Relaxed structures: amorphous SiO2/HfO2 with an oxide layer of 75% Ce and 25% La

Each slab has the added oxide between SiO2 below and HfO2 above. Learned potentials melted, quenched and relaxed it. DFT then relaxed only its middle, for up to 12 steps.

A slab (Ce6Hf24La2O111Si24), relaxed in r2SCAN:
167
Lattice="10.5 0 0 0 10.5 0 0 0 30" pbc="T T F"
O 3.967 4.629 5.484
O 3.258 1.998 5.719
O 1.226 3.705 5.775
O 4.621 7.228 5.816
Si 2.859 3.557 6.078
O 6.643 5.344 6.146
Si 5.016 5.669 6.231
O 9.648 1.973 6.547
O 9.304 4.615 6.527
O 6.356 9.007 6.481
O 3.869 9.921 6.535
O 8.404 7.239 6.584
O 8.76 9.915 6.708
Si 10.417 3.417 6.757
Si 4.815 8.59 6.75
Si 8.084 5.656 6.911
Si 3.644 0.997 6.965
Si 7.81 8.662 7.113
Si 8.967 0.831 7.496
O 5.014 1.647 7.554
O 2.965 3.715 7.69
O 4.716 5.544 7.808
O 2.458 1.23 8.108
O 7.546 1.38 8.054
O 0.539 3.223 8.276
O 4.599 8.04 8.28
O 8.011 5.58 8.54
O 2.336 6.853 8.464
Si 2.073 2.758 8.642
Si 6.07 1.26 8.701
Si 3.93 6.607 8.706
O 7.625 8.585 8.746
O 9.85 0.458 8.79
O 5.637 10.237 9.07
O 10.43 6.488 9.264
O 0.984 8.976 9.355
Si 1.233 7.393 9.529
Si 9.058 5.777 9.748
Si 6.722 9.309 9.882
O 6.189 2.171 10.032
Si 0.141 10.195 10.023
O 2.331 3.221 10.12
O 4.078 6.287 10.32
O 9.421 4.33 10.355
O 7.509 10.469 10.702
O 8.299 6.527 10.931
O 1.03 0.721 10.956
O 1.728 7.101 11.04
O 6.34 8.223 11.022
O 9.745 9.413 11.136
Si 7.092 1.445 11.193
O 8.515 2.165 11.446
Si 3.06 6.377 11.623
Si 2.062 3.434 11.671
Si 9.382 3.506 11.72
Si 7.336 7.3 11.944
O 0.475 3.31 12.144
O 2.605 4.868 12.113
Si 1.861 0.778 12.411
O 6.053 1.348 12.409
O 2.755 2.171 12.38
O 2.786 9.953 12.46
Si 9.584 9.25 12.735
O 8.385 8.124 12.914
O 6.567 6.437 13.049
O 3.519 7.106 12.987
O 8.778 4.124 13.069
O 0.48 8.886 13.512
O 9.049 10.44 13.691
O 1.061 1.005 13.821
Si 5.728 0.734 13.872
O 4.73 4.408 13.855
O 6.326 9.747 14.062
Ce 6.814 4.432 14.206
O 4.182 0.597 14.348
Ce 3.078 8.954 14.28
O 6.291 2.016 14.783
Ce 0.105 3.251 14.845
Ce 7.107 8.058 15.142
Hf 10.454 10.054 15.202
O 10.397 5.333 15.268
Ce 3.803 5.71 15.253
O 1.958 7.044 15.397
O 4.823 7.702 15.368
O 8.446 3.462 15.64
O 7.428 6.087 15.552
O 9.926 7.921 15.769
O 10.08 1.532 15.854
Si 0.47 6.712 15.944
O 2.209 3.971 16.005
La 3.974 2.182 16.055
O 1.779 9.903 16.132
O 5.254 4.344 16.319
Ce 7.717 1.495 16.43
O 8.597 9.953 16.373
O 5.874 0.454 16.819
La 8.769 4.94 17.512
O 0.566 6.139 17.525
O 3.627 5.868 17.904
O 3.496 0.689 17.994
O 6.935 3.196 18.035
O 0.248 3.424 18.058
O 6.838 5.942 18.125
O 7.012 8.618 18.127
O 3.622 3.294 18.221
Hf 1.943 4.575 18.209
O 0.194 8.567 18.248
O 3.616 8.668 18.219
Hf 5.314 4.678 18.388
Hf 8.927 9.59 18.372
Hf 1.835 9.898 18.395
Hf 5.265 9.877 18.4
O 10.448 0.536 18.457
O 7.867 0.738 18.723
Hf 0.212 2.159 19.645
O 8.957 6.208 19.565
Hf 3.587 7.211 19.648
Hf 3.585 1.93 19.72
Hf 0.197 7.181 19.691
Hf 7.04 7.217 19.678
O 5.362 0.847 19.784
Hf 7.023 2.177 19.764
O 1.849 6.006 19.763
O 1.897 0.831 19.916
O 5.25 6.083 19.966
O 1.878 3.374 20.091
O 1.895 8.597 20.14
O 8.88 3.035 20.153
O 5.345 3.398 20.152
O 5.371 8.6 20.157
O 8.805 8.658 20.179
O 0.109 2.178 21.817
O 3.614 2.179 21.822
O 7.111 2.181 21.82
O 0.112 7.428 21.817
O 3.613 7.429 21.82
O 7.107 7.429 21.822
O 0.113 4.704 22.012
O 3.615 4.706 22.013
O 7.108 4.707 22.014
O 0.112 9.956 22.012
O 3.614 9.955 22.013
O 7.11 9.957 22.012
Hf 1.864 3.59 22.3
Hf 5.361 3.589 22.304
Hf 8.861 3.59 22.302
Hf 1.862 8.841 22.299
Hf 5.362 8.839 22.303
Hf 8.861 8.841 22.302
Hf 0.113 0.928 23.402
Hf 3.614 0.925 23.404
Hf 7.112 0.926 23.404
Hf 0.113 6.176 23.401
Hf 3.614 6.175 23.404
Hf 7.111 6.175 23.406
O 1.858 2.221 23.774
O 5.366 2.22 23.78
O 8.864 2.22 23.777
O 1.865 5.028 23.828
O 5.36 5.025 23.835
O 8.861 5.026 23.828
O 1.859 7.47 23.771
O 5.362 7.468 23.778
O 8.864 7.467 23.772
O 1.864 10.28 23.826
O 5.363 10.277 23.831
O 8.861 10.278 23.828

A slab (Ce6Hf24La2O111Si24), relaxed in r2SCAN:
167
Lattice="10.5 0 0 0 10.5 0 0 0 30" pbc="T T F"
O 2.502 4.258 5.366
O 5.231 5.897 5.588
O 10.445 3.09 5.785
Si 3.899 4.96 6.016
O 7.493 2.953 6.21
O 7.966 6.501 6.245
O 4.702 3.563 6.343
Si 1.437 3.488 6.379
Si 9.06 3.06 6.725
Si 6.396 6.218 6.732
O 0.376 6.528 6.758
O 2.119 2.193 7.043
O 3.147 6.063 6.988
Si 6.14 3.351 7.092
Si 9.309 6.097 7.128
O 9.16 4.525 7.369
O 5.918 7.503 7.588
O 1.319 4.409 7.739
O 6.425 4.864 7.669
Si 1.668 5.991 7.679
O 9.197 1.808 7.758
O 5.834 2.175 8.162
O 5.696 10.062 8.326
O 3.481 0.656 8.408
Si 2.323 1.757 8.596
O 9.209 6.753 8.576
Si 6.169 8.598 8.748
Si 5.029 0.92 8.826
O 7.749 8.847 8.939
O 0.892 1.212 9.117
Si 9.854 1.72 9.241
O 1.892 6.64 9.158
Si 8.883 7.904 9.63
O 2.943 2.672 9.814
O 9.111 0.459 9.977
O 10.384 8.378 9.992
O 9.553 3.078 10.133
O 5.652 8.057 10.203
Si 1.335 7.697 10.313
O 5.117 1.248 10.402
O 2.274 8.975 10.638
Si 3.83 1.997 11.026
O 8.132 7.536 11.069
Si 8.376 0.309 11.41
Si 6.674 8.328 11.449
O 7.048 9.908 11.407
O 1.17 6.792 11.647
O 3.011 0.826 11.826
O 8.062 1.826 11.829
Si 9.339 2.835 11.767
O 4.18 3.162 12.054
Si 2.751 9.67 12.055
O 0.25 2.199 12.173
O 4.014 8.81 12.53
O 9.397 10.146 12.523
O 8.884 3.9 12.928
O 1.821 4.494 12.922
O 6.396 7.836 12.95
Si 1.473 6.053 13.05
O 4.791 5.541 13.236
O 1.612 9.756 13.201
Si 4.789 3.959 13.361
Ce 1.788 2.454 13.645
O 6.316 3.406 13.551
La 8.769 7.472 13.806
Si 7.69 4.083 14.046
O 0.174 6.177 14.02
O 2.579 6.813 13.999
Hf 4.54 7.423 13.956
Si 9.392 0.236 14.066
O 7.841 0.681 14.211
O 7.649 5.609 14.396
O 3.889 3.35 14.564
O 10.341 1.426 14.656
O 9.777 9.45 14.981
O 3.904 9.094 15.175
O 2.52 1.189 15.321
Ce 1.761 9.631 15.379
O 7.838 3.256 15.639
O 1.353 3.495 15.764
Hf 7.009 0.828 15.957
O 5.018 7.068 16.037
Ce 1.43 5.786 16.065
O 9.026 7.342 16.143
O 6.969 9.398 16.236
O 1.35 7.784 16.441
O 5.16 0.786 16.599
Ce 3.558 2.703 16.728
Ce 10.247 2.388 16.85
Hf 5.021 9.096 16.825
O 5.559 3.87 16.996
Si 7.149 3.936 17.012
O 9.892 4.948 16.963
O 3.234 5.173 17.028
O 7.3 5.554 17.055
O 8.511 0.913 17.221
Si 8.827 6.129 17.152
O 0.685 10.497 17.27
Ce 9.233 9.193 17.506
Hf 4.986 5.914 17.791
O 3.346 9.303 18.164
O 3.173 1.536 18.339
O 7.795 3.312 18.362
O 5.647 7.883 18.396
O 0.6 2.861 18.594
O 8.886 6.881 18.587
O 0.338 8.306 18.963
O 7.741 9.207 19.049
Hf 1.509 9.898 19.112
O 4.016 3.86 19.305
O 3.846 6.58 19.413
O 6.358 5.577 19.563
O 10.143 0.38 19.69
Hf 4.179 8.601 19.903
O 5.035 0.194 20.055
O 1.379 5.569 20.066
Hf 7.379 7.34 20.067
Hf 3.87 1.881 20.194
Hf 7.492 4.076 20.27
Hf 10.41 6.826 20.311
La 7.4 0.475 20.408
Hf 0.437 2.025 20.407
O 2.111 0.761 20.478
Hf 3.181 5.083 20.544
O 8.784 5.586 20.643
O 2.334 8.559 20.719
O 9.036 2.78 20.876
O 5.878 2.877 20.874
O 2.228 3.182 20.985
O 9.031 8.207 20.999
O 5.849 8.287 20.981
O 0.391 1.664 22.539
O 3.888 1.664 22.54
O 7.39 1.666 22.538
O 0.392 6.914 22.541
O 3.889 6.914 22.542
O 7.393 6.915 22.541
O 0.396 4.191 22.736
O 3.895 4.19 22.735
O 7.396 4.193 22.733
O 0.395 9.44 22.735
O 3.894 9.44 22.735
O 7.395 9.441 22.733
Hf 2.145 3.076 23.025
Hf 5.645 3.077 23.023
Hf 9.145 3.078 23.023
Hf 2.144 8.326 23.027
Hf 5.644 8.328 23.024
Hf 9.144 8.327 23.026
Hf 0.395 0.413 24.123
Hf 3.895 0.413 24.124
Hf 7.396 0.413 24.122
Hf 0.397 5.662 24.126
Hf 3.897 5.661 24.126
Hf 7.396 5.662 24.125
O 2.141 1.706 24.498
O 5.642 1.707 24.494
O 9.142 1.707 24.495
O 5.647 4.515 24.549
O 9.146 4.516 24.549
O 2.142 6.955 24.501
O 5.643 6.957 24.497
O 9.145 6.957 24.499
O 2.146 9.764 24.549
O 5.646 9.765 24.548
O 9.145 9.765 24.549
O 2.148 4.514 24.55

A slab (Ce6Hf24La2O111Si24), relaxed in r2SCAN:
167
Lattice="10.5 0 0 0 10.5 0 0 0 29" pbc="T T F"
O 4.016 4.548 5.061
O 9.2 5.596 5.133
O 5.059 8.904 5.141
O 1.372 5.433 5.18
O 3.246 7.139 5.24
O 6.581 5.103 5.267
O 7.426 7.683 5.306
O 5.934 2.507 5.424
O 7.062 10.428 5.379
O 8.515 2.015 5.528
O 2.529 9.743 5.519
Si 2.9 5.617 5.648
O 0.161 3.307 5.7
Si 5.436 4.038 5.732
Si 7.759 6.128 5.715
O 0.315 0.647 5.83
Si 3.629 8.592 5.812
Si 6.535 8.962 5.808
Si 0.003 4.905 5.854
Si 7.073 1.446 5.958
Si 9.963 1.967 6.23
Si 1.467 10.311 6.603
O 5.168 4.098 7.347
O 2.956 5.472 7.273
O 7.894 6.068 7.326
O 0.84 8.974 7.322
O 3.792 8.636 7.448
O 6.391 8.9 7.446
O 10.377 5.223 7.453
O 7.075 1.338 7.577
O 2.117 0.875 7.677
O 5.305 6.587 7.807
O 9.82 1.981 7.85
Si 4.356 5.309 8.072
O 4.625 1.343 8.156
Si 5.158 8.145 8.189
O 9.075 9.963 8.197
Si 9.157 5.873 8.305
Si 8.581 0.982 8.447
Si 10.247 8.872 8.537
O 9.665 7.381 8.742
Si 3.145 1.382 8.783
Si 6.067 1.707 9.252
O 2.732 2.798 9.404
O 6.503 3.297 9.357
O 8.661 4.972 9.536
O 4.089 5.186 9.659
O 7.681 1.106 9.764
O 5.146 8.415 9.774
O 0.441 9.384 9.914
O 2.773 0.352 10.038
Si 7.447 4.211 10.335
O 5.316 1.291 10.64
Si 1.804 9.724 10.686
O 2.664 8.355 10.753
O 6.421 5.367 10.89
O 0.111 1.817 10.984
Si 4.831 5.316 11.091
Si 4.243 8.223 11.1
Ce 1.963 2.473 11.394
O 8.04 3.432 11.581
O 4.392 6.736 11.753
O 4.273 4.228 12.142
O 1.564 10.416 12.141
O 4.604 9.15 12.344
O 7.576 0.498 12.703
Ce 5.6 0.631 12.696
Ce 9.178 2 12.678
O 0.742 3.649 12.825
O 3.379 2.102 13.121
Si 4.291 3.376 13.572
O 1.058 8.34 13.594
Si 1.204 9.937 13.687
O 5.749 2.667 13.804
Si 0.768 4.666 14.082
O 1.966 5.752 14.138
O 10.409 0.259 14.193
O 9.783 5.375 14.214
La 3.344 7.705 14.186
O 8.818 2.689 14.609
O 2.581 10.199 14.569
O 3.937 4.215 14.886
O 5.83 10.416 15.068
La 9.868 7.555 15.206
O 0.86 3.912 15.528
O 8.165 9.341 15.551
O 6.009 7.745 15.721
Hf 9.069 4.283 15.87
Ce 6.14 2.107 16.014
O 6.993 4.186 16.044
Si 6.576 9.272 16.011
Hf 9.591 0.259 16.281
Hf 2.632 5.139 16.291
O 3.093 7.164 16.256
O 0.762 9.187 16.311
Hf 2.389 0.347 16.488
O 8.44 6.159 16.478
O 3.97 1.618 16.703
O 0.754 1.403 16.79
Hf 6.38 6.035 16.818
O 0.829 6.243 16.753
O 8.148 1.587 16.88
O 4.588 5.225 17.426
O 6.297 9.678 17.574
O 2.464 3.778 17.784
O 9.509 3.844 17.835
Hf 1.516 7.775 17.848
O 2.778 9.542 17.929
O 9.367 9.726 17.892
O 6.073 2.698 18.111
Hf 0.784 2.869 18.509
Hf 4.075 2.651 18.646
O 6.541 6.447 18.709
Hf 8.019 2.493 18.821
O 2.82 6.808 18.996
O 2.272 1.581 19.106
O 10.438 7.245 19.069
O 9.896 1.592 19.261
O 4.63 0.893 19.547
Ce 9.458 5.596 19.628
Hf 6.156 9.957 19.595
Ce 4.594 6.058 19.675
O 7.569 0.874 19.778
Hf 9.474 10.161 19.765
Hf 2.854 10.283 19.827
O 4.341 3.927 20.143
O 0.603 4.08 20.065
O 0.936 9.493 20.125
O 7.992 3.97 20.155
O 4.429 8.921 20.221
O 7.851 8.944 20.253
O 2.61 5.152 21.876
O 6.112 5.153 21.875
O 9.61 5.152 21.875
O 2.609 10.404 21.888
O 6.111 10.403 21.885
O 9.608 10.403 21.89
O 2.61 2.623 22.075
O 6.107 2.624 22.076
O 9.608 2.624 22.076
O 2.61 7.878 22.08
O 6.108 7.877 22.079
O 9.61 7.877 22.08
Hf 0.86 3.738 22.357
Hf 4.359 3.737 22.359
Hf 7.858 3.739 22.358
Hf 0.86 8.991 22.372
Hf 4.36 8.99 22.37
Hf 7.859 8.991 22.371
Hf 2.609 1.154 23.47
Hf 6.109 1.152 23.469
Hf 9.608 1.156 23.471
Hf 2.609 6.399 23.462
Hf 6.108 6.399 23.462
Hf 9.608 6.398 23.462
O 0.859 5.103 23.832
O 4.36 5.103 23.832
O 7.862 5.104 23.832
O 0.86 10.358 23.847
O 4.363 10.356 23.844
O 7.857 10.357 23.846
O 0.859 2.3 23.887
O 4.357 2.298 23.89
O 7.857 2.3 23.888
O 0.859 7.544 23.891
O 4.358 7.544 23.892
O 7.857 7.544 23.89

A slab (Ce6Hf24La2O111Si24), relaxed in r2SCAN:
167
Lattice="10.5 0 0 0 10.5 0 0 0 30" pbc="T T F"
O 4.233 2.712 5.434
O 6.726 3.791 5.364
O 1.91 1.123 5.823
O 9.252 4.657 5.86
Si 5.255 3.833 6.049
O 4.84 5.424 6.028
O 0.233 6.815 6.177
O 0.331 9.541 6.199
Si 3.357 1.663 6.35
Si 7.985 3.82 6.392
O 4.16 0.255 6.578
O 8.288 2.269 6.71
O 8.543 8.26 6.653
Si 10.364 5.351 6.815
Si 10.164 8.204 6.812
Si 1.011 0.326 6.925
O 1.026 4.237 6.958
O 6.202 9.382 7.052
O 4.175 7.852 7.184
Si 4.406 6.244 7.393
Si 4.647 9.438 7.431
O 10.489 1.35 7.63
O 2.946 2.609 7.631
O 5.408 3.419 7.646
Si 7.622 9.087 7.705
O 7.623 4.59 7.782
O 3.037 5.492 7.784
Si 8.918 1.454 7.949
Si 2.288 4.052 7.959
O 8.337 10.475 8.042
O 1.908 10.267 8.149
O 9.9 5.67 8.348
O 10.433 8.205 8.426
Si 6.268 4.406 8.635
O 5.475 5.844 8.602
O 4.267 9.809 8.972
O 7.386 8.302 9.091
O 8.599 2.178 9.346
Si 10.288 6.881 9.353
Si 2.775 10.093 9.47
O 1.935 4.004 9.575
O 6.484 3.577 10.009
O 1.097 6.401 10.167
O 2.671 0.92 10.388
O 2.369 8.783 10.357
O 9.136 7.101 10.488
Si 7.848 2.872 10.595
Si 7.986 8.245 10.586
Si 1.515 4.966 10.823
O 0.09 0.939 10.936
O 8.722 9.622 10.976
O 8.371 4.056 11.535
Si 1.591 0.992 11.596
O 7.937 1.574 11.602
O 6.765 7.963 11.609
Si 9.208 0.477 11.674
O 0.323 4.363 11.71
O 2.676 5.257 11.947
Si 2.62 8.768 11.953
O 4.21 8.789 12.313
O 1.855 10.102 12.471
O 1.739 2.117 12.704
Si 9.527 4.261 12.683
Si 5.869 8.816 12.681
O 6.243 10.359 12.767
O 2.003 7.593 12.891
O 9.513 0.385 13.246
Si 2.53 6.088 13.342
O 9.185 5.639 13.468
O 9.556 3.045 13.759
O 5.869 8.084 14.125
La 7.321 1.234 14.173
O 3.884 6.234 14.167
Ce 0.663 1.471 14.505
O 1.437 5.574 14.473
Ce 3.824 8.884 14.987
O 8.078 9.758 15.017
O 1.978 10.217 15.236
Ce 9.617 6.501 15.373
O 1.803 2.85 15.618
La 5.641 5.669 15.584
O 5.158 10.309 15.581
O 6.523 3.41 15.877
O 7.681 6.81 15.873
Hf 1.881 4.624 16.207
Ce 6.939 9.1 16.416
O 10.413 0.686 16.582
O 5.102 7.786 16.611
O 2.521 8.033 16.622
O 3.806 4.615 16.798
O 10.44 4.926 16.788
O 10.093 8.137 16.797
O 7.407 1.142 16.856
Hf 1.144 9.477 16.91
Si 6.826 2.603 17.216
O 8.006 3.195 18.222
Ce 9.329 1.036 18.42
O 5.61 2.576 18.394
O 2.666 10.07 18.384
Ce 4.025 7.918 18.529
O 8.052 9.472 18.488
O 5.469 6.008 18.632
O 2.795 6.06 18.616
O 8.207 6.281 18.625
O 5.378 9.868 18.64
O 2.989 2.676 18.693
O 0.144 2.869 18.701
O 0.163 9.652 18.766
Hf 4.044 4.484 18.898
Hf 9.523 4.639 18.891
O 0.195 6.328 18.887
Hf 9.4 7.936 19.046
Hf 4.067 0.983 19.054
O 7.845 1.06 20.102
Hf 1.504 2.73 20.226
Hf 6.797 6.239 20.163
Hf 6.747 9.693 20.16
Hf 6.817 2.823 20.254
Hf 1.585 6.246 20.282
O 2.619 8.068 20.263
Hf 1.499 9.811 20.283
O 7.982 4.47 20.405
O 2.675 4.459 20.474
O 7.929 7.989 20.493
O 0.181 1.011 20.63
O 2.728 0.957 20.551
O 5.371 1.066 20.65
O 5.382 4.349 20.593
O 5.428 7.97 20.561
O 0.149 4.496 20.661
O 0.129 8.05 20.727
O 1.288 2.748 22.329
O 6.537 2.751 22.328
O 1.285 6.238 22.33
O 6.536 6.241 22.33
O 1.284 9.739 22.326
O 6.533 9.744 22.325
O 4.01 2.741 22.529
O 9.258 2.742 22.523
O 4.008 6.239 22.529
O 9.258 6.241 22.526
O 4.005 9.737 22.523
O 9.257 9.742 22.517
Hf 5.119 0.989 22.81
Hf 10.371 0.992 22.809
Hf 5.124 4.491 22.817
Hf 10.374 4.492 22.813
Hf 5.119 7.989 22.812
Hf 10.37 7.991 22.809
Hf 2.535 2.738 23.916
Hf 7.786 2.74 23.913
Hf 2.534 6.236 23.918
Hf 7.785 6.241 23.915
Hf 2.533 9.735 23.913
Hf 7.785 9.741 23.909
O 1.237 0.992 24.282
O 3.678 0.983 24.336
O 6.488 0.994 24.282
O 8.93 0.989 24.334
O 1.241 4.491 24.291
O 3.683 4.487 24.342
O 6.492 4.494 24.292
O 8.933 4.489 24.336
O 1.237 7.988 24.285
O 3.679 7.988 24.34
O 6.489 7.995 24.284
O 8.93 7.994 24.334

A slab (Ce6Hf24La2O111Si24), relaxed in r2SCAN:
167
Lattice="10.5 0 0 0 10.5 0 0 0 30" pbc="T T F"
O 2.177 1.953 5.244
O 4.917 3.121 5.506
O 10.025 1.533 5.662
O 7.594 2.522 5.758
O 1.139 9.95 5.764
O 7.888 10.375 5.891
Si 1.027 1.058 6.022
Si 3.613 2.255 6.017
O 4.228 0.771 6.191
Si 8.544 1.323 6.307
Si 6.32 3.353 6.343
O 7.317 7.693 6.288
O 6.665 4.953 6.35
O 0.892 7.412 6.503
O 9.104 5.886 6.624
O 3.289 8.769 6.642
O 0.946 4.78 6.845
Si 1.653 8.799 6.811
Si 7.544 6.204 6.931
Si 7.343 9.203 6.891
Si 0.102 6.146 7.152
Si 4.272 9.977 7.16
O 3.107 3.1 7.317
O 5.803 9.532 7.283
O 1.308 1.248 7.628
O 6.145 2.661 7.821
Si 2.081 4.221 7.852
O 8.712 1.345 7.951
O 3.034 5.487 8.208
O 8.376 9.32 8.171
O 1.35 9.315 8.353
O 3.615 0.023 8.545
O 7.179 6.339 8.509
Si 2.012 0.276 8.739
O 10.498 6.438 8.732
Si 8.544 0.18 9.075
O 1.506 3.677 9.275
Si 6.508 2.406 9.408
O 5.222 4.963 9.47
Si 3.871 5.807 9.536
O 7.461 3.749 9.684
Si 6.794 5.237 9.683
O 4.272 7.363 9.733
O 7.249 0.917 9.775
O 9.639 10.41 10.213
O 1.676 0.724 10.253
O 5.224 2.327 10.335
Si 0.133 6.712 10.33
Si 1.68 4.271 10.784
O 2.971 5.316 10.801
O 1.362 7.593 10.823
O 9.286 7.434 10.896
O 6.186 8.828 10.889
O 0.394 5.247 11.065
O 7.034 5.944 11.115
Si 4.795 8.056 11.111
Si 0.3 0.611 11.181
La 4.227 0.836 11.674
O 3.671 8.983 11.762
O 10.282 1.879 11.938
O 2.012 3.231 11.938
Ce 8.066 8.76 11.915
O 4.911 6.832 12.263
O 0.584 9.929 12.255
Si 6.377 6.113 12.604
La 2.304 7.178 12.76
O 6.057 0.3 13.132
O 7.277 7.289 13.318
O 9.722 4.293 13.485
O 6.331 4.793 13.466
O 3.079 0.981 13.629
Ce 0.753 2.95 13.764
O 9.2 9.09 13.795
Si 0.175 9.823 13.828
O 2.324 5.125 14.196
O 1.255 8.744 14.396
O 0.028 0.74 14.578
Si 6.369 0.667 14.649
Ce 8.02 4.035 14.734
O 7.653 1.622 14.851
Si 3.389 1.046 15.192
O 5.047 1.423 15.431
O 6.718 9.789 15.518
O 9.702 2.923 15.635
O 2.28 2.125 15.702
Si 2.533 5.194 15.778
Ce 8.642 7.878 15.821
O 8.459 5.826 15.973
O 3.311 10.064 15.965
Hf 9.181 1.168 16.31
O 3.096 6.667 16.302
O 0.214 7.108 16.433
O 9.855 9.636 16.428
O 1.131 4.636 16.5
O 6.8 4.07 16.646
O 3.583 4.251 16.713
Ce 1.446 8.761 16.697
Ce 5.175 8.844 16.735
O 6.706 7.402 16.898
O 7.263 1.513 17.549
O 0.23 1.579 17.64
Hf 5.553 2.83 17.614
Hf 1.904 2.882 17.619
O 3.703 1.862 17.805
Hf 7.395 5.619 17.993
Hf 0.171 5.807 18.177
O 8.954 7.255 18.24
O 4.685 7.524 18.341
O 9.066 4.685 18.446
Hf 3.626 5.74 18.367
O 1.839 7.302 18.418
O 5.41 4.725 18.587
O 5.333 10.052 18.641
O 1.924 4.639 18.828
O 1.93 10.002 18.765
O 8.912 10.036 18.869
Hf 7.275 0.661 19.44
Hf 0.079 0.635 19.5
Hf 3.62 0.621 19.455
O 1.892 1.997 19.609
O 5.544 2.075 19.559
O 8.921 1.894 19.794
Hf 8.864 8.148 20.025
O 7.09 6.573 20.065
Hf 5.378 8.152 20.145
O 0.117 6.534 20.216
Hf 1.885 8.213 20.182
O 3.627 6.505 20.303
O 0.141 9.192 20.442
O 7.092 9.206 20.362
O 3.665 9.22 20.491
O 3.674 3.846 21.178
O 0.15 3.852 21.204
O 7.172 3.881 21.174
O 0.243 1.312 21.431
O 3.701 1.313 21.365
O 7.082 1.314 21.425
Hf 1.9 2.902 21.59
Hf 5.432 2.89 21.594
Hf 8.905 2.878 21.606
O 1.888 7.303 22.005
O 5.39 7.303 22
O 8.903 7.299 22.004
Hf 0.16 5.766 22.204
Hf 3.66 5.769 22.202
Hf 7.165 5.767 22.202
O 1.909 4.78 22.701
O 5.41 4.783 22.699
O 8.909 4.776 22.709
O 1.893 9.874 22.682
O 5.399 9.875 22.67
O 8.893 9.87 22.685
Hf 0.139 0.472 23.229
Hf 3.64 0.475 23.219
Hf 7.141 0.474 23.23
O 1.899 1.81 23.384
O 5.397 1.81 23.386
O 8.9 1.806 23.402
Hf 1.896 8.206 23.811
Hf 5.397 8.211 23.805
Hf 8.899 8.202 23.812
O 0.15 6.951 23.949
O 3.65 6.955 23.943
O 7.15 6.957 23.94
O 0.145 9.392 24.53
O 3.652 9.397 24.522
O 7.139 9.395 24.531
